Relaxed crystal structures

CuMn2NTe (P4/mmm), relaxed in r2SCAN:
{"group": "P4/mmm", "cell": {"a": 4.224, "c": 4.189}, "sites": [["N", "1a", 0, 0, 0], ["Cu", "1b", 0, 0, 0.5], ["Mn", "2f", 0, 0.5, 0], ["Te", "1d", 0.5, 0.5, 0.5]]}

CuMn6AsTe5 (Amm2), relaxed in r2SCAN:
{"group": "Amm2", "cell": {"a": 6.639, "b": 12.25, "c": 7.209}, "sites": [["Cu", "2a", 0, 0, 0], ["As", "2a", 0, 0, 0.3247], ["Te", "4d", 0, 0.171, 0.7981], ["Te", "2b", 0.5, 0, -0.0212], ["Te", "4e", 0.5, 0.3293, -0.0115], ["Mn", "4c", 0.2424, 0, 0.6155], ["Mn", "8f", 0.2503, 0.1524, 0.1738]]}

CuMn3Te3Br (P63/mmc), relaxed in r2SCAN:
{"group": "P6_3/mmc", "cell": {"a": 8.282, "c": 6.623}, "sites": [["Cu", "2b", 0, 0, 0.25], ["Mn", "6g", 0.5, 0, 0], ["Te", "6h", 0.1736, 0.3472, 0.25], ["Br", "2d", "1/3", "2/3", 0.75]]}

CuFeTeSe (I212121), relaxed in r2SCAN:
{"group": "I2_12_12_1", "cell": {"a": 5.766, "b": 5.746, "c": 11.378}, "sites": [["Cu", "4c", 0, 0.25, 0.1137], ["Fe", "4c", 0, 0.25, 0.6109], ["Te", "4a", 0.7481, 0, 0.25], ["Se", "4b", 0.25, -0.0003, 0]]}

LiCuFe2TeS3 (P2221), relaxed in r2SCAN:
{"group": "P222_1", "cell": {"a": 5.566, "b": 10.742, "c": 5.531}, "sites": [["Cu", "2c", 0, 0.8442, 0.25], ["Li", "2d", 0.5, 0.6184, 0.25], ["Fe", "2d", 0.5, 0.1537, 0.25], ["Fe", "2c", 0, 0.3808, 0.25], ["Te", "2a", 0.7468, 0, 0], ["S", "2b", 0.7793, 0.5, 0], ["S", "4e", 0.2395, 0.2592, 0.017]]}

LiCuFe2Te2S2 (P2221), relaxed in r2SCAN:
{"group": "P222_1", "cell": {"a": 5.667, "b": 11.205, "c": 5.699}, "sites": [["Cu", "2c", 0, 0.8554, 0.25], ["Li", "2d", 0.5, 0.6632, 0.25], ["Fe", "2d", 0.5, 0.1446, 0.25], ["Fe", "2c", 0, 0.3544, 0.25], ["Te", "2a", 0.7444, 0, 0], ["Te", "2b", 0.7593, 0.5, 0], ["S", "4e", 0.2351, 0.2402, 0.0201]]}

LiCuFe2Te2Se2 (P2221), relaxed in PBEsol:
{"group": "P222_1", "cell": {"a": 5.732, "b": 11.199, "c": 5.768}, "sites": [["Cu", "2c", 0, 0.8677, 0.25], ["Li", "2d", 0.5, 0.654, 0.25], ["Fe", "2d", 0.5, 0.1376, 0.25], ["Fe", "2c", 0, 0.3609, 0.25], ["Te", "2a", 0.7376, 0, 0], ["Te", "2b", 0.7695, 0.5, 0], ["Se", "4e", 0.234, 0.2393, 0.0195]]}

CuFeTeS (I212121), relaxed in r2SCAN:
{"group": "I2_12_12_1", "cell": {"a": 5.595, "b": 5.563, "c": 11.158}, "sites": [["Cu", "4c", 0, 0.25, 0.1022], ["Fe", "4c", 0, 0.25, 0.6021], ["Te", "4a", 0.7471, 0, 0.25], ["S", "4b", 0.25, -0.002, 0]]}

Cu2Fe2TeS3 (C2), relaxed in PBEsol:
{"group": "I2", "cell": {"a": 5.32, "b": 5.25, "c": 10.456, "beta": 89.14}, "sites": [["Cu", "4c", 0.2946, 0.019, 0.8669], ["Fe", "4c", 0.2336, 0.9655, 0.3563], ["Te", "2a", 0, 0.7303, 0], ["S", "2b", 0.5, 0.272, 0], ["S", "4c", 0.0023, 0.2276, 0.7516]]}

Cu2Fe2TeSeS2 (C2), relaxed in PBEsol:
{"group": "I2", "cell": {"a": 5.41, "b": 5.345, "c": 10.604, "beta": 89.53}, "sites": [["Cu", "4c", 0.2731, 0.011, 0.8604], ["Fe", "4c", 0.2406, 0.9816, 0.3524], ["Te", "2a", 0, 0.7335, 0], ["Se", "2b", 0.5, 0.2679, 0], ["S", "4c", -0.0001, 0.239, 0.7508]]}

Cu2Fe2TeS3 (C2), relaxed in r2SCAN:
{"group": "I2", "cell": {"a": 5.409, "b": 5.428, "c": 10.77, "beta": 89.76}, "sites": [["Cu", "4c", 0.2775, 0.019, 0.8635], ["Fe", "4c", 0.2272, 0.97, 0.3633], ["Te", "2a", 0, 0.7415, 0], ["S", "2b", 0.5, 0.2486, 0], ["S", "4c", -0.003, 0.2414, 0.7502]]}
